Relaxed structures from a DFT study of Si on Hf's site near the interface of amorphous HfO2 on amorphous InGaZnO4

They can include metastable forms and reference structures, such as a clean host or a free molecule. Learned potentials proposed many of the starting structures, and made any amorphous part.

A periodic cell (Ga40Hf79In40O320SiZn40), relaxed in HSE06:
520
Lattice="11 11 0 -11 11 0 0 0 26.3517" pbc="T T T"
O -3.099 11.993 0.029
O -4.959 8.377 0.067
In 1.542 20.448 0.052
O 6.085 8.433 0.212
In 1.77 9.304 0.192
O 4.381 5.744 0.405
O 5.293 11.099 0.373
O 4.375 16.745 0.437
O -5.805 11.084 0.482
O -7.674 8.343 0.631
O 3.482 8.294 0.639
O -0.71 5.436 0.716
Ga 0.888 15.274 0.687
Ga 0.798 4.212 0.762
In -1.449 13.086 0.864
O -0.579 16.531 0.918
Zn -5.847 13.033 1.035
Zn 5.263 12.998 0.982
In -2.009 2.488 1.062
O 0.244 7.894 1.104
O 0.205 18.916 1.17
O -3.356 9.737 1.514
Zn 6.945 7.347 1.58
O 7.717 9.91 1.581
Zn -4.009 7.648 1.662
O -3.805 16.331 1.652
O -3.794 5.514 1.758
In -6.297 9.58 1.785
In 4.927 9.575 1.756
O -10.322 10.321 1.825
O 0.805 10.26 1.82
In 1.947 12.024 1.824
In -1.299 20.338 1.822
O 1.835 5.419 1.919
In -1.273 9.596 1.853
Zn -3.776 11.563 2.003
In -9.15 12.06 2.015
O 6.834 13.511 2.049
O 0.807 13.795 1.967
O 1.878 16.322 1.958
O 0.94 2.965 2.197
Ga -1.96 5.608 2.221
In 3.662 6.613 2.161
O 3.722 13.143 2.195
Ga -1.992 16.44 2.23
In 3.624 17.625 2.176
O -2.158 7.502 2.275
Zn 7.309 11.608 2.297
O -7.345 13.145 2.299
O -4.37 13.399 2.344
O -2.28 18.369 2.385
Ga 0.752 6.825 2.508
Ga 0.671 17.698 2.47
O -1.713 11.787 2.594
O -1.747 14.594 2.64
O -1.754 3.822 2.756
O 5.364 7.75 2.789
O -5.686 7.797 2.77
O 3.277 10.458 2.758
Zn 2.887 3.793 2.928
O -7.853 10.443 2.881
O 9.172 12.121 2.85
Zn 3.004 14.787 2.862
Zn -4.849 15.177 2.903
Zn 6.275 15.178 2.908
O 2.079 7.872 3.128
O 1.979 18.772 3.159
O -5.172 10.841 3.37
O 4.486 4.909 3.453
Ga -9.425 9.564 3.538
O 5.87 10.895 3.472
O 4.571 15.863 3.464
O -0.483 6.018 3.621
Ga 1.714 9.658 3.554
O -0.527 16.863 3.638
Zn 4.197 11.915 3.739
Zn -6.773 11.909 3.755
Zn -2.89 13.422 3.817
In 0.14 14.792 3.765
In 0.126 3.954 3.89
O -0.686 9.304 3.914
O -0.699 20.242 3.907
O -9.837 11.603 4.126
O 1.268 11.587 4.072
Zn 8.389 13.516 4.119
In -1.87 7.642 4.524
O 2.03 14.986 4.549
In -1.897 18.543 4.532
O -3.31 6.026 4.558
In 10.163 11.279 4.594
In -0.779 11.37 4.569
O -3.355 16.949 4.552
O 2.004 4.088 4.669
In -5.209 7.179 4.718
In 5.798 7.158 4.737
Ga -4.165 10.386 4.804
O -3.721 8.657 4.936
Ga 6.831 10.351 4.93
O 3.695 17.815 4.939
O 3.708 6.856 4.988
O 7.278 8.621 5.015
O -4.253 14.251 5.033
O 6.804 14.279 4.984
O -0.841 2.742 5.25
O -2.82 11.678 5.19
O -0.736 13.593 5.185
O -8.985 9.405 5.413
O 2.127 9.464 5.417
O 8.196 11.599 5.353
O -7.286 12.662 5.444
O 3.754 12.702 5.422
In 3.654 15.815 5.524
In 3.657 4.867 5.58
Ga -3.734 4.829 5.886
Ga -3.755 15.778 5.907
In -9.013 11.58 6.094
In 2.025 11.607 6.095
Zn -5.592 13.142 6.081
Zn 5.455 13.136 6.076
Ga 2.99 19.008 6.094
Ga 3.024 8.046 6.15
O -5.355 5.606 6.297
O -5.015 11.078 6.304
O -5.361 16.597 6.333
O 5.964 11.075 6.391
O -1.084 7.504 6.471
O -0.028 10.728 6.478
O -1.089 18.475 6.466
O -0.063 21.719 6.513
O -6.26 8.474 6.689
O 4.756 8.478 6.779
Zn 0.387 8.79 6.773
Zn 0.383 19.767 6.767
Ga -0.353 14.029 6.933
Ga -0.381 3.059 7.007
Ga -3.265 11.965 7.055
Ga 7.737 11.946 7.169
O -2.666 4.882 7.393
O 1.815 7.443 7.377
Ga -6.134 10.143 7.443
O 0.072 15.741 7.423
O -2.674 15.869 7.402
O 1.823 18.412 7.365
O 0.065 4.772 7.476
Ga 4.859 10.139 7.534
O 3.302 15.499 7.547
O 0.979 1.904 7.615
O 3.29 4.515 7.592
Ga -1.25 6.099 7.597
O 1.003 12.899 7.6
Ga -1.24 17.064 7.587
Zn -5.466 6.97 7.709
Zn 5.556 6.956 7.746
O -7.881 10.686 7.694
O 3.121 10.713 7.73
O -4.524 13.231 7.698
O -1.807 13.154 7.742
O 6.483 13.255 7.708
O -1.809 2.156 7.819
O -2.551 10.579 8.037
Zn 1.746 5.624 8.099
Zn 1.751 16.596 8.066
O 8.454 10.58 8.158
In -0.62 11.372 8.416
In 10.4 11.367 8.461
O -3.833 7.294 8.678
O 7.182 7.268 8.722
O 0.576 9.533 8.838
O 0.588 20.512 8.841
In -3.208 3.47 8.941
In -3.2 14.436 8.927
O -5.265 10.411 9.01
O 5.746 10.413 9.089
Zn 2.029 2.254 9.162
Zn 2.033 13.246 9.156
Ga 4.2 15.532 9.242
O 4.5 17.434 9.245
Ga 4.199 4.531 9.27
O 4.505 6.432 9.279
O -0.78 6.679 9.34
In -3.465 9.206 9.251
In 7.553 9.168 9.313
Ga -8.634 9.986 9.255
Ga 2.351 9.987 9.275
O -0.766 17.652 9.326
Zn -5.507 12.378 9.446
Zn 5.499 12.397 9.476
O 3.936 13.682 9.541
O -7.072 13.678 9.557
O -7.376 8.897 10.009
O 3.625 8.902 10.013
O -4.903 15.468 10.001
O 6.1 15.485 9.99
O 2.387 5.404 10.118
Ga -0.129 8.337 10.072
O 2.39 16.393 10.091
Ga -0.108 19.303 10.068
O -8.862 11.46 10.276
O 2.15 11.464 10.29
O -3.832 12.944 10.284
O 7.176 12.963 10.299
O -0.916 11.905 10.375
O 10.089 11.896 10.42
In -4.688 6.605 10.533
Ga 3.145 18.128 10.533
O -1.997 3.964 10.615
In 6.311 6.582 10.57
Ga 3.148 7.137 10.556
O -1.755 9.033 10.588
O -2 14.956 10.6
O -1.723 19.989 10.623
Ga -1.392 5.691 10.791
Ga -1.396 16.683 10.782
O 1.342 2.749 10.944
O 1.355 13.753 10.93
O 1.375 7.915 11.06
O -4.535 8.78 11.07
O 6.468 8.763 11.111
Ga -6.106 9.831 11.112
Ga 4.909 9.846 11.105
O 1.385 18.893 11.069
O -5.987 11.657 11.291
O 5.031 11.675 11.323
In -2.666 11.678 11.372
In 8.324 11.679 11.39
Zn 0.635 11.628 11.546
Ga 1.692 4.404 11.625
O -2.847 6.438 11.603
Zn -10.355 11.604 11.573
In -7.632 12.838 11.575
In 3.377 12.852 11.567
Ga 1.691 15.408 11.615
O -2.841 17.421 11.624
Zn -4.246 14.35 11.694
Zn 6.772 14.355 11.708
O -0.008 5.21 11.897
O -6.466 6.734 11.853
O 4.529 6.729 11.883
O -0.012 16.212 11.891
O 3.48 14.924 12.133
O 3.467 3.912 12.153
In -1.13 3.237 12.467
In -2.436 8.46 12.528
In -1.152 14.256 12.472
O 0.265 9.961 12.551
In -2.411 19.444 12.564
O 0.293 20.957 12.59
O -6.778 9.416 12.793
O 4.23 9.415 12.784
Ga 4.44 5.217 12.895
Ga 1.033 8.34 12.944
O -3.075 13.181 12.887
O 7.937 13.175 12.907
Ga 4.446 16.232 12.877
O -2.925 10.516 13.01
O 8.096 10.509 13.031
Ga 1.05 19.329 12.958
O -4.841 15.527 13.139
O 6.167 15.531 13.139
O -0.229 1.564 13.208
O -0.229 12.583 13.174
O -0.63 7.49 13.32
O -8.372 12.032 13.332
O 2.629 12.025 13.304
O -0.612 18.487 13.347
O 1.995 6.715 13.432
O 2.008 17.714 13.445
Zn -5.48 8.278 13.508
Zn 5.525 8.271 13.497
O 1.141 3.914 13.594
O 1.172 14.931 13.57
Zn -3.26 5.804 13.692
Zn -3.267 16.793 13.693
O -3.779 7.641 13.82
O 7.227 7.641 13.845
Zn -0.732 10.744 13.942
O -1.622 4.611 13.971
Zn 10.287 10.727 13.985
O -1.606 15.625 13.979
Hf 0.217 5.74 14.102
Zn 3.266 10.338 14.128
Hf 0.229 16.735 14.121
Zn -7.744 10.331 14.153
Hf 1.436 13.14 14.447
Hf 1.413 2.126 14.484
Hf -3.582 11.999 14.631
Hf 7.436 11.976 14.645
O 4.238 5.528 14.716
O 1.835 8.873 14.722
O 4.254 16.534 14.701
O 1.838 19.866 14.749
O -5.354 13.287 15.096
O 5.666 13.262 15.076
Hf 2.974 7.16 15.252
O -6.291 8.228 15.329
O 4.714 8.21 15.331
Hf 2.982 18.155 15.265
O -2.035 10.925 15.377
O 8.973 10.899 15.418
Hf 5.655 15.244 15.386
Hf -5.348 15.263 15.424
O 0.665 11.339 15.491
O -3.668 5.202 15.645
O -10.343 11.32 15.554
O -3.66 16.194 15.621
O 6.101 10.834 15.729
O -4.914 10.859 15.72
O -2.559 13.389 15.701
O 8.442 13.362 15.747
O 1.623 5.692 15.797
O 2.891 13.635 15.817
O 1.648 16.676 15.818
O -0.823 6.035 15.875
O -8.142 13.64 15.858
O 0.114 13.82 15.909
O -0.792 17.038 15.897
O 0.092 2.788 15.965
O 3.347 10.758 16.029
O -7.65 10.753 16.055
Hf -1.83 4.287 16.162
Hf -1.828 15.311 16.179
Hf -6.502 12.29 16.534
Hf 4.527 12.267 16.519
Hf -1.003 1.153 16.631
Hf -0.99 12.2 16.555
Hf -9.685 9.733 16.737
Hf 1.3 9.762 16.686
Hf 5.851 9.035 16.779
Hf -5.17 9.075 16.774
O -3.495 8.086 16.914
O 7.537 8.077 16.996
O 2.385 7.879 17.12
O -0.216 8.301 17.083
O 2.404 18.871 17.129
O -0.193 19.272 17.171
O 5.389 15.296 17.32
Hf 0.556 6.445 17.398
Hf 1.762 14.367 17.448
O -5.612 15.314 17.361
Hf 0.6 17.415 17.447
Hf 1.733 3.383 17.488
O -0.163 4.371 17.644
O -0.128 15.354 17.633
O -0.539 10.635 17.795
O -2.72 4.614 17.935
O -5.911 7.42 17.9
O 5.086 7.435 17.924
O 10.465 10.606 17.882
O -2.709 15.7 17.932
O 5.874 12.473 18.032
Hf -4.28 6.129 18.139
Hf -1.971 8.792 18.113
O -5.192 12.489 18.054
O 3.489 13.292 18.227
Hf -4.266 17.144 18.236
Hf -1.93 19.77 18.219
O 2.26 10.284 18.316
O -1.675 13.031 18.264
O -7.57 13.31 18.271
O -1.696 1.948 18.364
O -8.725 10.284 18.353
O 2.065 5.197 18.522
O -5.893 9.928 18.526
O 5.099 9.946 18.504
O -3.063 10.437 18.54
O 2.095 16.14 18.524
O 7.98 10.416 18.648
O 1.047 12.967 18.596
O 0.991 2.05 18.7
Hf -7.441 8.494 19.027
Hf 3.517 8.539 18.991
Hf 5.241 14.217 19.134
O -2.903 7.214 19.179
Hf -5.824 14.228 19.169
Hf -1.247 3.772 19.257
O -0.442 6.249 19.257
Hf -1.195 14.831 19.294
O -0.435 17.14 19.312
O -2.924 18.247 19.296
Hf -1.373 11.459 19.604
Hf 2.552 11.864 19.638
O -5.172 5.299 19.674
O 1.618 7.853 19.665
Hf 6.315 11.271 19.731
Hf -8.501 11.854 19.701
O -5.208 16.314 19.742
O 1.717 18.726 19.669
Hf -4.717 11.262 19.754
Hf 9.671 11.407 19.751
O -1.065 9.017 19.953
O -0.98 19.924 20.058
O -4.199 13.531 20.176
O 6.86 13.503 20.173
Hf 1.366 5.897 20.324
O 4.554 12.275 20.334
O -6.485 12.279 20.382
Hf 1.384 16.755 20.366
O -2.404 4.79 20.517
O -10.443 11.145 20.548
O -2.415 15.825 20.492
O 4.168 7.584 20.635
O -8.012 9.921 20.633
O 2.934 9.951 20.604
O 0.468 11.212 20.588
O 0.335 4.193 20.66
O -6.681 7.603 20.657
O -1.335 13.233 20.713
O 0.409 15.016 20.686
O -1.334 2.257 20.819
O -6.854 14.83 20.821
O 4.177 14.817 20.75
Hf -1.762 6.674 20.857
O -2.906 11.194 20.91
Hf -1.716 17.74 20.934
Hf 0.723 9.178 21.037
O 8.097 11.107 21.049
Hf 0.912 20.125 21.087
O 2.259 12.993 21.341
O -4.99 9.914 21.418
O 5.864 9.901 21.396
O -8.779 13.03 21.415
Hf 4.628 5.733 21.626
Hf 4.662 16.7 21.55
O 0.119 7.05 21.721
Hf -3.482 14.593 21.722
O 0.203 17.971 21.745
Hf -3.449 3.539 21.776
Hf 0.359 13.211 21.822
Hf 0.374 2.54 21.858
O -3.08 7.789 21.86
O 2.589 16.85 21.923
O 2.488 5.913 21.982
O -2.95 18.959 22.012
Hf 4.06 9.206 22.243
O -4.503 5.2 22.266
Hf -6.801 9.205 22.275
Hf -3.089 9.759 22.342
Hf -6.898 13.328 22.324
Hf 4.11 13.321 22.271
O -4.516 16.24 22.304
O -0.921 9.542 22.545
Hf 7.528 9.826 22.536
O 2.022 8.693 22.598
O 2.242 19.527 22.575
O -0.258 20.557 22.743
O 4.058 11.213 22.814
O 6.142 13.4 22.828
O -2.047 16.582 22.782
O -2.093 5.534 22.909
O -6.931 11.217 22.854
O -4.852 13.443 22.892
O -5.881 7.412 23.121
O 4.988 7.384 23.051
O -2.287 13.857 23.181
O 4.167 15.24 23.177
O 0.109 1.102 23.298
O 4.1 4.269 23.257
O -2.387 2.916 23.402
Hf 1.505 6.955 23.445
O 0.609 11.761 23.41
Hf -3.802 6.729 23.543
O 0.401 14.309 23.491
Hf 1.524 17.858 23.474
O 0.364 3.543 23.602
Hf -3.681 17.672 23.587
Si 10.45 10.681 23.834
O 8.818 10.754 23.955
O -2.483 11.118 23.962
O -3.708 8.776 24.08
O 7.065 8.649 24.219
O -7.939 13.014 24.195
O 3.238 13.07 24.232
Hf -1.34 15.367 24.323
Hf -1.339 4.451 24.42
Hf -0.596 10.403 24.355
O 6.329 11.181 24.358
O -7.059 9.304 24.546
O 3.971 9.303 24.492
Hf -3.635 12.907 24.49
O 0.128 16.775 24.549
O 0.041 6.07 24.569
O -4.893 11.287 24.574
Hf 7.164 13.087 24.644
O 3.026 17.217 24.64
O 2.951 6.411 24.709
Hf 4.226 11.259 24.826
O -5.155 5.802 24.869
O 0.605 8.636 24.89
Hf -6.881 11.258 24.89
Hf 1.218 13.031 24.939
O -5.064 16.894 24.901
Hf 1.153 1.881 24.992
O 0.848 19.115 24.975
Hf 4.006 15.361 25.126
Hf 3.866 4.418 25.214
O -2.414 17.17 25.175
O -2.56 6.402 25.27
Hf -6.49 7.433 25.342
Hf 4.654 7.474 25.28
O -10.769 10.852 25.267
O 5.498 13.902 25.604
O -2.83 14.505 25.553
O -2.823 3.693 25.754
Hf -3.743 9.988 25.775
Hf 7.458 9.971 25.823
O -5.628 14.103 25.79
Hf -0.735 18.148 25.85
O 2.116 3.67 25.935
Hf -0.853 7.296 25.875
O -1.694 9.252 25.901
O -0.154 11.749 25.896
O -0.28 14.277 25.915
O 2.274 14.645 25.975
O -0.307 2.836 26.134
O 2.46 11.354 26.082
O -1.815 19.874 26.06
O 8.02 12.021 26.212
Zn -4.237 15.689 26.213
Zn -4.044 5.148 26.268
O -8.585 11.574 26.25
